Relaxed crystal structures

BiCu6Se6 (Pnma), relaxed in r2SCAN:
{"group": "Pnma", "cell": {"a": 9.625, "b": 3.984, "c": 27.059}, "sites": [["Bi", "4c", 0.1021, 0.25, 0.1402], ["Cu", "4c", 0.0294, 0.25, 0.6151], ["Cu", "4c", 0.0728, 0.25, 0.523], ["Cu", "4c", 0.0826, 0.25, 0.9935], ["Cu", "4c", 0.1614, 0.25, 0.7606], ["Cu", "4c", 0.1738, 0.25, 0.287], ["Cu", "4c", 0.278, 0.25, 0.4454], ["Se", "4c", 0.0243, 0.25, 0.435], ["Se", "4c", 0.1388, 0.25, 0.8999], ["Se", "4c", 0.2146, 0.25, 0.6729], ["Se", "4c", 0.3211, 0.25, 0.8329], ["Se", "4c", 0.3324, 0.25, 0.5341], ["Se", "4c", 0.4808, 0.25, 0.2684]]}

Cu2PSe3 (C2/m), relaxed in r2SCAN:
{"group": "C2/m", "cell": {"a": 6.519, "b": 11.388, "c": 7.085, "beta": 107.81}, "sites": [["Cu", "8j", 0.1445, 0.1601, 0.404], ["P", "4i", 0.4496, 0, 0.8296], ["Se", "4i", 0.2344, 0, 0.2267], ["Se", "8j", 0.246, 0.3323, 0.2389]]}

Cu3AsSe4 (Pmn21), relaxed in r2SCAN:
{"group": "Pmn2_1", "cell": {"a": 7.814, "b": 6.764, "c": 6.46}, "sites": [["As", "2a", 0, 0.8319, 0], ["Cu", "2a", 0, 0.161, 0.4983], ["Cu", "4b", 0.2488, 0.3274, 0.0052], ["Se", "2a", 0, 0.8267, 0.3765], ["Se", "2a", 0, 0.1662, 0.8706], ["Se", "4b", 0.2468, 0.3404, 0.3748]]}

Cu3PSe4 (I-42m), relaxed in r2SCAN:
{"group": "I-42m", "cell": {"a": 5.498, "c": 10.82}, "sites": [["P", "2a", 0, 0, 0], ["Cu", "2b", 0, 0, 0.5], ["Cu", "4d", 0, 0.5, 0.25], ["Se", "8i", 0.239, 0.239, 0.1233]]}
